Relaxed surfaces of Ta2GaC (P63/mmc)

Miller indices refer to the conventional cell with roughly a = 3.1 Å, c = 13.6 Å. A slab's termination, or an adsorbate's site, needn't be the most stable one. Unless it was free, the lattice is the bulk crystal's, which may come from another functional.

A (0001) slab with H added as an adsorbate (C6Ga6HTa12), relaxed in RPBE with the first 15 atoms held:
25
Lattice="0 5.4347 0 -4.7066 2.7173 0 0 0 26.4382" pbc="T T F"
Ga -3.138 1.812 6.129
Ga 0 1.812 6.129
Ga -1.569 4.529 6.129
Ta -1.569 0.906 8.407
Ta -3.138 3.623 8.407
Ta 0 3.623 8.407
C 0 0 9.634
C -1.569 2.717 9.634
C -3.138 5.435 9.634
Ta -3.138 1.812 10.869
Ta 0 1.812 10.869
Ta -1.569 4.529 10.869
Ga -1.569 0.906 13.069
Ga -3.138 3.623 13.069
Ga 0 3.623 13.069
Ta -3.137 1.812 15.282
Ta -4.706 4.53 15.282
Ta -1.568 4.529 15.257
C -1.568 2.74 16.508
C -3.118 5.424 16.508
C -0.018 5.424 16.508
Ta -1.568 0.92 17.704
Ta -3.15 3.616 17.703
Ta -4.693 6.334 17.704
H -1.571 4.528 18.706

A (0001) slab with H added as an adsorbate (C6Ga6HTa12), relaxed in RPBE with the first 15 atoms held:
25
Lattice="0 5.4347 0 -4.7066 2.7173 0 0 0 26.4382" pbc="T T F"
Ga -3.138 1.812 6.129
Ga 0 1.812 6.129
Ga -1.569 4.529 6.129
Ta -1.569 0.906 8.407
Ta -3.138 3.623 8.407
Ta 0 3.623 8.407
C 0 0 9.634
C -1.569 2.717 9.634
C -3.138 5.435 9.634
Ta -3.138 1.812 10.869
Ta 0 1.812 10.869
Ta -1.569 4.529 10.869
Ga -1.569 0.906 13.069
Ga -3.138 3.623 13.069
Ga 0 3.623 13.069
Ta -3.133 1.809 15.27
Ta 0 1.817 15.27
Ta -1.574 4.526 15.27
C 0 0 16.455
C -1.569 2.717 16.532
C -3.138 5.435 16.532
Ta -1.535 0.886 17.712
Ta -3.172 3.603 17.712
Ta 0 3.663 17.712
H 0 0 18.86
